Relaxed surfaces of Ti2V2O7 (P-1)

Miller indices refer to the conventional cell with roughly a = 5.6 Å, b = 6.8 Å, c = 7.1 Å, alpha = 64.4°, beta = 70.3°, gamma = 75.2°. A slab's termination, or an adsorbate's site, needn't be the most stable one. Unless it was free, the lattice is the bulk crystal's, which may come from another functional.

A (120) slab (112 O, 32 Ti and 32 V atoms), relaxed in r2SCAN:
176
Lattice="7.0441 0 0 1.3401 23.2325 0 0 0 25.6004" pbc="T T F"
O 5.819 0.842 7.435
O 6.489 12.458 7.435
O 5.62 5.264 7.554
O 6.29 16.88 7.554
O 7.572 9.668 7.685
O 8.242 21.284 7.685
O 1.157 6.886 7.874
O 1.827 18.502 7.874
O 2.421 4.355 8.085
V 0.445 5.144 8.12
O 3.091 15.971 8.085
V 1.115 16.76 8.12
O 7.164 3.157 8.157
O 7.834 14.773 8.157
O 1.299 0.518 8.357
O 1.969 12.134 8.357
O 3.609 1.701 8.519
Ti 4.105 5.139 8.52
Ti 7.322 11.266 8.518
O 4.279 13.317 8.519
Ti 4.775 16.755 8.52
Ti 7.992 22.882 8.518
Ti 5.542 2.237 8.599
V 1.867 2.465 8.594
Ti 6.212 13.854 8.599
V 2.537 14.081 8.594
Ti 1.185 8.377 8.802
Ti 1.855 19.993 8.802
O 2.95 9.486 8.944
V 3.694 11.485 8.862
O 3.62 21.102 8.944
V 4.364 23.101 8.862
V 4.673 8.587 9.136
V 5.343 20.203 9.136
O 3.919 6.846 9.187
O 5.422 10.463 9.232
O 4.589 18.462 9.187
O 6.092 22.079 9.232
O 4.845 3.868 9.628
O 5.515 15.484 9.628
O 6.485 8.059 9.721
O 7.155 19.675 9.721
O 6.102 1.194 9.938
O 6.772 12.811 9.938
O 0.485 5.363 10.104
O 1.155 16.98 10.104
O 0.787 10.258 10.309
O 1.457 21.874 10.309
O 1.698 2.681 10.467
O 2.368 14.297 10.467
O 1.827 7.794 10.729
O 2.497 19.41 10.729
O 3.266 11.58 10.752
O 3.936 23.196 10.752
V 2.536 9.734 11.008
V 3.206 21.351 11.008
O 4.323 8.863 11.067
Ti 6.149 9.83 11.094
O 4.993 20.479 11.067
Ti 6.819 21.447 11.094
O 3.008 5.097 11.214
V 3.583 6.99 11.212
O 3.679 16.713 11.214
V 4.253 18.606 11.212
Ti 7.036 6.949 11.329
Ti 7.706 18.566 11.329
Ti 1.308 4.36 11.406
Ti 1.978 15.977 11.406
O 5.348 6.194 11.469
O 6.018 17.81 11.469
V 4.776 4.278 11.551
V 5.446 15.894 11.551
Ti 2.307 1.407 11.78
V 5.816 1.473 11.815
O 4.075 2.371 11.769
Ti 2.977 13.024 11.78
V 6.486 13.089 11.815
O 4.745 13.988 11.769
O 6.561 3.429 12.031
O 7.231 15.046 12.031
O 5.817 11.275 12.108
O 6.487 22.891 12.108
O 6.759 8.551 12.35
O 7.429 20.167 12.35
O 0.575 1.003 12.539
O 1.245 12.62 12.539
O 0.792 5.835 12.661
O 1.462 17.451 12.661
O 2.373 9.966 12.94
O 3.043 21.582 12.94
O 1.92 3.181 13.061
O 2.591 14.798 13.061
O 3.45 7.25 13.251
O 4.12 18.866 13.251
O 4.392 4.526 13.492
O 5.062 16.142 13.492
O 2.978 0.755 13.569
O 3.648 12.371 13.569
O 5.465 1.813 13.832
V 3.723 2.712 13.785
Ti 0.188 2.777 13.82
O 6.135 13.43 13.832
V 4.393 14.328 13.785
Ti 0.858 14.393 13.82
V 5.433 11.523 14.049
V 6.104 23.139 14.049
O 4.861 9.607 14.131
O 5.531 21.223 14.131
Ti 1.857 11.44 14.194
Ti 2.527 23.057 14.194
Ti 3.174 8.852 14.272
Ti 3.844 20.468 14.272
V 6.626 8.811 14.388
O 7.201 10.704 14.387
V 7.296 20.427 14.388
O 7.871 22.32 14.387
Ti 4.06 5.971 14.507
O 5.886 6.938 14.533
Ti 4.73 17.587 14.507
O 6.556 18.554 14.533
V 0.629 6.066 14.593
V 1.299 17.683 14.593
O 6.943 4.221 14.849
O 7.613 15.838 14.849
O 1.338 8.007 14.872
O 2.008 19.623 14.872
O 0.797 1.504 15.133
O 1.467 13.12 15.133
O 2.378 5.543 15.291
O 3.048 17.16 15.291
O 2.68 10.437 15.496
O 3.35 22.054 15.496
O 3.437 2.99 15.663
O 4.107 14.607 15.663
O 3.724 7.742 15.879
O 4.394 19.358 15.879
O 4.694 0.317 15.972
O 5.364 11.933 15.972
O 4.787 5.338 16.368
O 6.29 8.955 16.413
O 5.457 16.954 16.368
O 6.96 20.571 16.413
V 5.536 7.214 16.464
V 6.206 18.83 16.464
V 6.516 4.316 16.738
O 7.259 6.315 16.656
V 7.186 15.932 16.738
O 7.929 17.932 16.656
Ti 1.98 7.424 16.799
Ti 2.65 19.041 16.799
V 0.628 1.72 17.007
Ti 3.997 1.947 17.002
V 1.298 13.336 17.007
Ti 4.668 13.563 17.002
O 5.93 2.484 17.082
Ti 2.887 4.535 17.082
Ti 6.105 10.662 17.08
O 6.6 14.1 17.082
Ti 3.557 16.151 17.082
Ti 6.775 22.278 17.08
O 1.196 3.666 17.243
O 1.866 15.283 17.243
O 2.375 1.028 17.443
O 3.045 12.644 17.443
V 2.72 10.657 17.481
O 0.744 11.446 17.515
V 3.39 22.274 17.481
O 1.414 23.062 17.515
O 2.008 8.915 17.726
O 2.678 20.532 17.726
O 2.637 6.133 17.915
O 3.307 17.749 17.915
O 4.589 10.537 18.047
O 5.259 22.153 18.047
O 3.721 3.343 18.166
O 4.391 14.959 18.166

A (011) slab (56 O, 16 Ti and 16 V atoms), relaxed in r2SCAN:
88
Lattice="5.652 0 0 -1.1241 14.6478 0 0 0 24.8833" pbc="T T F"
O 5.559 0.842 7.314
O 4.997 8.166 7.314
O 2.923 1.709 7.506
O 2.361 9.032 7.507
V 1.035 2.224 7.776
V 0.473 9.548 7.776
O 2.044 4.064 7.919
O 1.482 11.388 7.919
O 5.171 3.542 8.005
O 4.609 10.866 8.005
Ti 4.128 0.28 8.28
Ti 3.566 7.604 8.28
V 0.614 5.204 8.557
V 0.052 12.528 8.557
Ti 3.506 3.149 8.677
Ti 2.944 10.473 8.677
O 4.489 6.032 8.905
O 1.741 6.775 8.865
O 3.927 13.356 8.904
O 1.179 14.099 8.865
O 4.146 1.363 9.747
O 1.542 2.082 9.69
O 3.584 8.687 9.747
O 0.98 9.406 9.69
O 3.339 3.963 10.423
O 0.558 4.643 10.372
O 2.777 11.287 10.423
O -0.004 11.967 10.372
Ti 2.048 0.411 10.499
Ti 1.486 7.735 10.5
V 4.518 5.531 10.845
V 3.956 12.855 10.845
O -0.101 7.233 11.148
O -0.663 14.557 11.148
Ti 1.688 3.393 11.21
Ti 1.126 10.717 11.21
O 2.898 6.617 11.352
O 2.336 13.941 11.352
V 4.587 1.045 11.692
V 4.024 8.369 11.692
O 2.684 1.724 11.998
O 2.122 9.048 11.998
O -0.006 2.589 12.051
O -0.568 9.913 12.051
O 1.707 4.35 12.833
O 1.145 11.674 12.833
O 4.669 5.215 12.885
O 4.107 12.539 12.885
V 2.766 5.895 13.191
V 2.204 13.218 13.191
O 4.455 0.323 13.532
O 3.893 7.646 13.532
Ti 0.013 3.546 13.673
O 1.24 7.03 13.735
Ti -0.549 10.87 13.673
O 0.678 14.354 13.735
V 2.835 1.408 14.038
V 2.273 8.732 14.038
Ti -0.347 6.528 14.384
Ti -0.909 13.852 14.384
O 1.143 2.296 14.511
O 4.014 2.976 14.461
O 0.581 9.62 14.511
O 3.452 10.3 14.461
O 3.207 5.576 15.136
O 2.645 12.9 15.136
O 0.159 4.857 15.194
O -0.403 12.181 15.194
O 5.612 0.164 16.018
O 2.863 0.907 15.979
O 5.05 7.488 16.019
O 2.301 8.231 15.979
Ti 3.846 3.79 16.206
Ti 3.284 11.114 16.206
V 1.087 1.735 16.326
V 0.524 9.059 16.326
Ti 3.225 6.659 16.603
Ti 2.663 13.983 16.603
O 2.181 3.397 16.878
O 1.619 10.721 16.879
O 5.309 2.875 16.965
O 4.746 10.199 16.965
V 0.666 4.715 17.107
V 0.103 12.039 17.107
O 4.43 5.231 17.377
O 3.868 12.555 17.377
O 1.794 6.097 17.569
O 1.232 13.421 17.569

A (001) slab (56 O, 16 Ti and 16 V atoms), relaxed in r2SCAN:
88
Lattice="5.652 0 0 -2.2567 13.1307 0 0 0 26.2205" pbc="T T F"
O 0.206 6.531 7.19
O 1.904 13.097 7.19
O 4.205 3.539 7.333
O 0.251 10.104 7.333
Ti 4.297 1.677 7.797
Ti 0.343 8.242 7.797
O 3.268 5.778 8.305
O -0.686 12.344 8.305
V -0.495 5.295 8.374
V 1.202 11.86 8.374
O 2.628 1.975 8.481
O -1.327 8.54 8.481
Ti 2.753 3.965 8.59
Ti -1.201 10.53 8.59
O 0.956 4.189 9.021
O 2.654 10.754 9.021
O -0.12 1.633 9.103
O 1.578 8.199 9.103
V 1.602 0.714 9.586
V 3.299 7.28 9.586
O 3.992 3.936 9.997
O 0.038 10.501 9.997
O -0.614 6.347 10.154
O 1.083 12.912 10.154
V 0.066 3.029 10.517
V 1.764 9.594 10.517
O 2.323 6.147 10.877
O -1.631 12.713 10.877
O 1.705 2.099 10.974
O 3.403 8.665 10.974
V 3.901 5.166 11.525
V -0.053 11.732 11.525
Ti 0.706 6.485 11.582
Ti 2.404 13.051 11.582
O 4.513 1.809 11.678
O 0.558 8.374 11.678
O 0.192 4.492 11.889
O 1.89 11.057 11.889
Ti 2.825 2.141 12.497
Ti -1.129 8.706 12.497
O 2.837 4.014 12.617
O -1.118 10.58 12.617
O 2.736 0.093 12.708
O 4.434 6.658 12.708
O 1.213 6.28 13.513
O 2.911 12.845 13.513
O 1.112 2.358 13.604
O 2.81 8.924 13.604
Ti 1.124 4.232 13.724
Ti 2.822 10.797 13.724
O 3.757 1.881 14.332
O -0.197 8.446 14.332
O -0.564 4.564 14.542
O 1.134 11.129 14.542
Ti -0.712 6.452 14.638
Ti 0.986 13.018 14.638
V 0.048 1.206 14.696
V 1.745 7.772 14.696
O 2.244 4.273 15.246
O -1.71 10.839 15.246
O 1.626 0.225 15.344
O 3.324 6.791 15.344
V 3.883 3.344 15.703
V -0.071 9.909 15.703
O 4.563 0.025 16.067
O 0.609 6.591 16.067
O -0.043 2.436 16.224
O 1.655 9.002 16.224
V 2.347 5.658 16.635
V -1.607 12.224 16.635
O 4.069 4.739 17.118
O 0.115 11.305 17.118
O 2.993 2.184 17.199
O -0.961 8.749 17.199
Ti 1.196 2.408 17.631
Ti 2.893 8.973 17.631
O 1.322 4.398 17.739
O 3.019 10.963 17.739
V 4.445 1.077 17.847
V 0.49 7.643 17.847
O 0.681 0.594 17.915
O 2.379 7.16 17.915
Ti -0.348 4.696 18.424
Ti 1.349 11.261 18.424
O -0.256 2.834 18.888
O 1.441 9.399 18.887
O -0.211 6.407 19.03
O 1.486 12.972 19.031

A (230) slab (84 O, 24 Ti and 24 V atoms), relaxed in r2SCAN:
132
Lattice="7.0441 0 0 -0.4731 18.8702 0 0 0 26.0232" pbc="T T F"
O 1.764 1.698 7.364
O 0.603 4.553 7.48
O 0.361 8.845 8.292
Ti 1.383 3.24 8.386
O 3.134 4.041 8.397
O 4.596 17.605 8.459
V 5.828 0.314 8.637
Ti 2.348 0.557 8.6
O 4.158 1.391 8.628
O 1.933 6.694 8.566
O 5.441 5.202 8.707
O 4.229 7.874 8.674
V 4.891 3.331 8.798
V 2.233 8.66 8.821
O 2.946 10.412 8.83
Ti 0.309 5.757 8.888
V 3.684 5.93 8.892
O 6.625 2.302 8.983
O 2.281 13.18 9.084
O 0.19 18.665 9.093
Ti 5.894 8.579 9.242
O 1.22 15.977 9.225
O 2.011 1.854 9.97
O 0.896 4.486 10.004
Ti 2.967 11.749 9.974
Ti 2.044 14.65 10.148
O 3.758 15.417 10.086
O 6.661 7.161 10.15
O 5.706 10.155 10.158
O 2.569 18.272 10.167
V 6.457 11.88 10.347
O 4.73 12.78 10.264
V 4.314 17.31 10.327
V 5.481 14.721 10.542
Ti 0.813 17.219 10.521
O 5.507 0.398 10.602
O 6.061 16.551 10.65
V 3.806 1.318 10.739
O 4.475 3.173 10.692
O 0.156 13.728 10.714
Ti 0.225 1.288 10.766
O 3.505 5.867 10.777
O 2.271 8.574 10.811
O 1.221 11.277 10.852
O 2.568 13.365 11.741
O 3.602 10.859 11.803
O 1.538 16.056 11.765
O 0.432 18.808 11.798
O -0.042 2.641 11.936
Ti 4.116 4.441 11.915
V 0.577 4.475 11.936
Ti 3.097 7.389 11.935
O 4.802 8.128 11.875
O 5.884 5.38 12.037
V 6.571 7.284 12.118
V 5.363 10.01 12.192
O 0.09 9.178 12.315
Ti 1.778 9.976 12.276
O 6.104 11.889 12.297
O 1.32 6.359 12.434
V 4.303 12.737 12.37
O 5.043 14.576 12.404
Ti 0.897 12.819 12.469
O 4.152 17.359 12.492
O 3.542 1.242 12.624
O 2.395 3.903 12.588
O 3.725 5.976 13.434
O 2.579 8.637 13.398
O 1.496 11.391 13.53
O 4.801 3.521 13.588
O 0.605 14.173 13.618
Ti 4.751 15.931 13.553
O 6.031 0.701 13.707
V 1.344 16.012 13.652
O 6.588 16.86 13.725
Ti 3.87 18.773 13.746
V 0.284 18.739 13.831
V 6.594 2.595 13.905
O 0.237 4.499 13.985
O 1.319 1.751 14.147
Ti 3.024 2.49 14.088
Ti 2.004 5.437 14.108
V 5.544 5.403 14.087
O 6.163 7.238 14.087
O 5.216 9.941 14.225
O 2.046 17.89 14.22
O 4.11 12.693 14.257
O 3.08 15.384 14.281
O 3.85 1.305 15.211
O 2.616 4.012 15.246
O 4.426 17.472 15.17
O 1.646 6.706 15.33
V 2.315 8.561 15.284
Ti 5.895 8.591 15.257
O 5.492 15.021 15.309
O 0.614 9.481 15.421
O 6.631 12.198 15.372
Ti 4.835 11.531 15.502
V 0.167 14.029 15.48
V 1.333 11.439 15.695
V 6.234 16.869 15.675
O 0.917 15.969 15.758
O 6.504 2.718 15.872
O 3.079 10.478 15.856
O 1.89 13.333 15.936
Ti 3.604 14.1 15.874
O -0.058 18.594 15.864
O 5.225 5.393 16.018
Ti 2.681 17.001 16.048
O 4.11 8.025 16.053
Ti 0.226 1.3 16.781
O 4.427 12.772 16.797
O 5.457 10.085 16.929
O 3.366 15.569 16.938
O 6.539 7.577 17.039
V 2.436 3.949 17.131
Ti 5.812 4.122 17.135
V 3.888 1.219 17.202
V 1.23 6.548 17.224
O 2.701 18.337 17.192
O 1.892 2.005 17.349
O 0.68 4.678 17.315
O 1.963 8.489 17.394
Ti 3.773 9.322 17.423
V 0.293 9.565 17.386
O 4.187 3.185 17.456
O 2.987 5.838 17.625
Ti 4.737 6.639 17.636
O 1.052 11.145 17.563
O 5.76 1.034 17.73
O 5.518 5.326 18.542
O 4.357 8.181 18.659
